Relaxed surfaces of SrSc2O4 (Cmcm)

Miller indices refer to the conventional cell with roughly a = 3.2 Å, b = 10.5 Å, c = 10.7 Å. A slab's termination, or an adsorbate's site, needn't be the most stable one. Unless it was free, the lattice is the bulk crystal's, which may come from another functional.

A (001) slab (16 O, 8 Sc and 4 Sr atoms), relaxed in r2SCAN:
28
Lattice="3.1794 0 0 0 10.4466 0 0 0 25.9999" pbc="T T F"
O 1.59 0.49 7.812
Sr 0 9.382 7.824
O 1.59 7.696 8.999
O 0 2.815 9.282
Sc 1.59 1.605 9.403
Sc 0 6.597 9.809
O 0 10.361 10.332
O 1.59 5.297 10.502
Sc 0 3.77 11.08
Sc 1.59 9.174 11.085
O 0 7.717 11.399
O 1.59 2.483 11.484
O 1.59 9.784 12.939
Sr 0 1.182 12.977
Sr 1.59 6.405 13.023
O 0 4.561 13.061
O 0 7.706 14.516
O 1.59 2.494 14.601
Sc 0 3.95 14.915
Sc 1.59 8.993 14.92
O 0 0.073 15.497
O 1.59 5.138 15.668
Sc 1.59 1.374 16.19
Sc 0 6.828 16.597
O 1.59 8.039 16.717
O 0 2.472 17.001
Sr 1.59 4.158 18.175
O 0 5.713 18.187

A (001) slab with F added as an adsorbate (1 F, 32 O, 16 Sc and 8 Sr atoms, net moment 1 μB), relaxed in r2SCAN with the first 36 atoms held:
57
Lattice="6.3587 0 0 0 10.4466 0 0 0 25.9999" pbc="T T F"
O 1.59 0.49 6.562
O 4.769 0.49 6.562
Sr 0 9.382 6.574
Sr 3.179 9.382 6.574
O 1.59 7.696 7.749
O 4.769 7.696 7.749
O 0 2.815 8.032
O 3.179 2.815 8.032
Sc 1.59 1.605 8.153
Sc 4.769 1.605 8.153
Sc 0 6.597 8.559
Sc 3.179 6.597 8.559
O 0 10.361 9.082
O 3.179 10.361 9.082
O 1.59 5.297 9.252
O 4.769 5.297 9.252
Sc 0 3.77 9.83
Sc 3.179 3.77 9.83
Sc 1.59 9.174 9.835
Sc 4.769 9.174 9.835
O 0 7.717 10.149
O 3.179 7.717 10.149
O 1.59 2.483 10.234
O 4.769 2.483 10.234
Sr 0 1.182 11.727
Sr 3.179 1.182 11.727
O 1.59 9.784 11.689
O 4.769 9.784 11.689
O 0 4.561 11.811
O 3.179 4.561 11.811
Sr 1.59 6.405 11.773
Sr 4.769 6.405 11.773
O 0 7.706 13.266
O 3.179 7.706 13.266
O 1.59 2.494 13.351
O 4.769 2.494 13.351
Sc 3.198 3.961 13.651
Sc 6.335 3.951 13.676
Sc 1.597 8.991 13.692
Sc 4.769 9.017 13.661
O 4.756 5.257 14.193
O 0.004 0.056 14.269
O 3.172 0.057 14.251
O 1.595 5.15 14.444
Sc 1.585 1.396 14.961
Sc 4.766 1.39 14.952
Sc 6.319 6.773 15.23
Sc 3.245 6.76 15.25
O 4.772 8.011 15.436
O 1.604 7.891 15.467
O 6.341 2.501 15.701
O 3.189 2.431 15.819
O 6.021 5.539 16.803
Sr 1.584 4.195 16.929
O 3.515 5.538 16.89
Sr 4.851 3.648 17.515
F 0.445 3.209 18.69

A (001) slab with F added as an adsorbate (1 F, 32 O, 16 Sc and 8 Sr atoms, net moment 1 μB), relaxed in r2SCAN with the first 36 atoms held:
57
Lattice="6.3587 0 0 0 10.4466 0 0 0 25.9999" pbc="T T F"
O 1.59 0.49 6.562
O 4.769 0.49 6.562
Sr 0 9.382 6.574
Sr 3.179 9.382 6.574
O 1.59 7.696 7.749
O 4.769 7.696 7.749
O 0 2.815 8.032
O 3.179 2.815 8.032
Sc 1.59 1.605 8.153
Sc 4.769 1.605 8.153
Sc 0 6.597 8.559
Sc 3.179 6.597 8.559
O 0 10.361 9.082
O 3.179 10.361 9.082
O 1.59 5.297 9.252
O 4.769 5.297 9.252
Sc 0 3.77 9.83
Sc 3.179 3.77 9.83
Sc 1.59 9.174 9.835
Sc 4.769 9.174 9.835
O 0 7.717 10.149
O 3.179 7.717 10.149
O 1.59 2.483 10.234
O 4.769 2.483 10.234
Sr 0 1.182 11.727
Sr 3.179 1.182 11.727
O 1.59 9.784 11.689
O 4.769 9.784 11.689
O 0 4.561 11.811
O 3.179 4.561 11.811
Sr 1.59 6.405 11.773
Sr 4.769 6.405 11.773
O 0 7.706 13.266
O 3.179 7.706 13.266
O 1.59 2.494 13.351
O 4.769 2.494 13.351
Sc 3.219 3.913 13.666
Sc 6.32 3.913 13.666
Sc 1.59 9 13.697
Sc 4.769 9.028 13.656
O 0.001 0.069 14.285
O 3.179 0.07 14.285
O 4.769 5.247 14.262
O 1.59 5.185 14.473
Sc 1.59 1.428 14.941
Sc 4.769 1.325 15.08
Sc 3.234 6.777 15.228
Sc 6.304 6.777 15.229
O 4.769 8.006 15.429
O 1.59 7.896 15.465
O 0.064 2.659 15.622
O 3.117 2.658 15.622
Sr 1.592 4.288 16.738
O 3.484 5.578 16.928
O 6.059 5.579 16.932
F 4.771 1.162 17.103
Sr 4.771 3.616 17.209

A (001) slab with F added as an adsorbate (1 F, 32 O, 16 Sc and 8 Sr atoms, net moment 1 μB), relaxed in r2SCAN with the first 36 atoms held:
57
Lattice="6.3587 0 0 0 10.4466 0 0 0 25.9999" pbc="T T F"
O 1.59 0.49 6.562
O 4.769 0.49 6.562
Sr 0 9.382 6.574
Sr 3.179 9.382 6.574
O 1.59 7.696 7.749
O 4.769 7.696 7.749
O 0 2.815 8.032
O 3.179 2.815 8.032
Sc 1.59 1.605 8.153
Sc 4.769 1.605 8.153
Sc 0 6.597 8.559
Sc 3.179 6.597 8.559
O 0 10.361 9.082
O 3.179 10.361 9.082
O 1.59 5.297 9.252
O 4.769 5.297 9.252
Sc 0 3.77 9.83
Sc 3.179 3.77 9.83
Sc 1.59 9.174 9.835
Sc 4.769 9.174 9.835
O 0 7.717 10.149
O 3.179 7.717 10.149
O 1.59 2.483 10.234
O 4.769 2.483 10.234
Sr 0 1.182 11.727
Sr 3.179 1.182 11.727
O 1.59 9.784 11.689
O 4.769 9.784 11.689
O 0 4.561 11.811
O 3.179 4.561 11.811
Sr 1.59 6.405 11.773
Sr 4.769 6.405 11.773
O 0 7.706 13.266
O 3.179 7.706 13.266
O 1.59 2.494 13.351
O 4.769 2.494 13.351
Sc 0.003 3.926 13.685
Sc 3.192 3.925 13.679
Sc 1.589 9.012 13.669
Sc 4.761 9.043 13.696
O 3.196 0.028 14.263
O 6.346 0.039 14.254
O 4.784 5.234 14.33
O 1.59 5.181 14.39
Sc 1.596 1.363 14.924
Sc 4.789 1.476 15.024
Sc 3.158 6.758 15.209
Sc 6.355 6.755 15.164
O 1.548 7.967 15.429
O 4.779 7.933 15.488
O 0.075 2.464 15.698
O 3.14 2.478 15.661
O 6.304 5.626 17.038
O 2.925 5.928 16.987
Sr 1.743 3.924 17.084
Sr 4.437 5.844 18.533
F 3.145 4.048 19.13

A (001) slab (32 O, 16 Sc and 8 Sr atoms), relaxed in r2SCAN with the first 36 atoms held:
56
Lattice="6.3587 0 0 0 10.4466 0 0 0 25.9999" pbc="T T F"
O 1.59 0.49 6.562
O 4.769 0.49 6.562
Sr 0 9.382 6.574
Sr 3.179 9.382 6.574
O 1.59 7.696 7.749
O 4.769 7.696 7.749
O 0 2.815 8.032
O 3.179 2.815 8.032
Sc 1.59 1.605 8.153
Sc 4.769 1.605 8.153
Sc 0 6.597 8.559
Sc 3.179 6.597 8.559
O 0 10.361 9.082
O 3.179 10.361 9.082
O 1.59 5.297 9.252
O 4.769 5.297 9.252
Sc 0 3.77 9.83
Sc 3.179 3.77 9.83
Sc 1.59 9.174 9.835
Sc 4.769 9.174 9.835
O 0 7.717 10.149
O 3.179 7.717 10.149
O 1.59 2.483 10.234
O 4.769 2.483 10.234
Sr 0 1.182 11.727
Sr 3.179 1.182 11.727
O 1.59 9.784 11.689
O 4.769 9.784 11.689
O 0 4.561 11.811
O 3.179 4.561 11.811
Sr 1.59 6.405 11.773
Sr 4.769 6.405 11.773
O 0 7.706 13.266
O 3.179 7.706 13.266
O 1.59 2.494 13.351
O 4.769 2.494 13.351
Sc 3.179 3.949 13.666
Sc 0 3.951 13.665
Sc 1.59 8.992 13.67
Sc 4.769 8.992 13.67
O 0 0.073 14.249
O 3.179 0.073 14.248
O 1.588 5.137 14.42
O 4.769 5.136 14.422
Sc 1.589 1.374 14.939
Sc 4.769 1.375 14.94
Sc 0.001 6.829 15.351
Sc 3.18 6.83 15.351
O 1.59 8.04 15.469
O 4.77 8.04 15.469
O 0 2.472 15.75
O 3.179 2.474 15.748
Sr 1.589 4.159 16.926
Sr 4.769 4.161 16.923
O 0 5.715 16.941
O 3.178 5.715 16.941

A (001) slab (32 O, 16 Sc and 8 Sr atoms), relaxed in HSE06+D4 with the first 36 atoms held:
56
Lattice="6.3587 0 0 0 10.4466 0 0 0 25.9999" pbc="T T F"
O 1.59 0.49 6.562
O 4.769 0.49 6.562
Sr 0 9.382 6.574
Sr 3.179 9.382 6.574
O 1.59 7.696 7.749
O 4.769 7.696 7.749
O 0 2.815 8.032
O 3.179 2.815 8.032
Sc 1.59 1.605 8.153
Sc 4.769 1.605 8.153
Sc 0 6.597 8.559
Sc 3.179 6.597 8.559
O 0 10.361 9.082
O 3.179 10.361 9.082
O 1.59 5.297 9.252
O 4.769 5.297 9.252
Sc 0 3.77 9.83
Sc 3.179 3.77 9.83
Sc 1.59 9.174 9.835
Sc 4.769 9.174 9.835
O 0 7.717 10.149
O 3.179 7.717 10.149
O 1.59 2.483 10.234
O 4.769 2.483 10.234
Sr 0 1.182 11.727
Sr 3.179 1.182 11.727
O 1.59 9.784 11.689
O 4.769 9.784 11.689
O 0 4.561 11.811
O 3.179 4.561 11.811
Sr 1.59 6.405 11.773
Sr 4.769 6.405 11.773
O 0 7.706 13.266
O 3.179 7.706 13.266
O 1.59 2.494 13.351
O 4.769 2.494 13.351
Sc 0 3.947 13.65
Sc 3.179 3.947 13.65
Sc 1.59 8.993 13.654
Sc 4.769 8.993 13.654
O 0 0.071 14.235
O 3.179 0.071 14.235
O 1.59 5.124 14.389
O 4.769 5.124 14.389
Sc 1.59 1.373 14.923
Sc 4.769 1.373 14.923
Sc 0 6.838 15.321
Sc 3.179 6.838 15.321
O 1.59 8.037 15.44
O 4.769 8.037 15.44
O 0 2.459 15.727
O 3.179 2.459 15.727
Sr 1.59 4.164 16.874
Sr 4.769 4.164 16.874
O 0 5.7 16.884
O 3.179 5.7 16.884

A (001) slab with F added as an adsorbate (1 F, 32 O, 16 Sc and 8 Sr atoms, net moment 1 μB), relaxed in HSE06+D4 with the first 36 atoms held:
57
Lattice="6.3587 0 0 0 10.4466 0 0 0 25.9999" pbc="T T F"
O 1.59 0.49 6.562
O 4.769 0.49 6.562
Sr 0 9.382 6.574
Sr 3.179 9.382 6.574
O 1.59 7.696 7.749
O 4.769 7.696 7.749
O 0 2.815 8.032
O 3.179 2.815 8.032
Sc 1.59 1.605 8.153
Sc 4.769 1.605 8.153
Sc 0 6.597 8.559
Sc 3.179 6.597 8.559
O 0 10.361 9.082
O 3.179 10.361 9.082
O 1.59 5.297 9.252
O 4.769 5.297 9.252
Sc 0 3.77 9.83
Sc 3.179 3.77 9.83
Sc 1.59 9.174 9.835
Sc 4.769 9.174 9.835
O 0 7.717 10.149
O 3.179 7.717 10.149
O 1.59 2.483 10.234
O 4.769 2.483 10.234
Sr 0 1.182 11.727
Sr 3.179 1.182 11.727
O 1.59 9.784 11.689
O 4.769 9.784 11.689
O 0 4.561 11.811
O 3.179 4.561 11.811
Sr 1.59 6.405 11.773
Sr 4.769 6.405 11.773
O 0 7.706 13.266
O 3.179 7.706 13.266
O 1.59 2.494 13.351
O 4.769 2.494 13.351
Sc 3.198 3.958 13.638
Sc 4.77 9.016 13.644
Sc 6.333 3.948 13.662
Sc 1.597 8.989 13.679
O 3.172 0.053 14.236
O 4.753 5.25 14.159
O 0.005 0.051 14.254
O 1.597 5.139 14.422
Sc 1.585 1.395 14.945
Sc 4.766 1.387 14.934
Sc 3.248 6.764 15.215
Sc 6.316 6.777 15.205
O 1.605 7.879 15.441
O 4.77 8.007 15.406
O 6.343 2.485 15.677
O 3.189 2.417 15.793
O 6.009 5.516 16.747
O 3.537 5.516 16.839
Sr 1.589 4.205 16.888
Sr 4.86 3.642 17.477
F 0.459 3.224 18.649
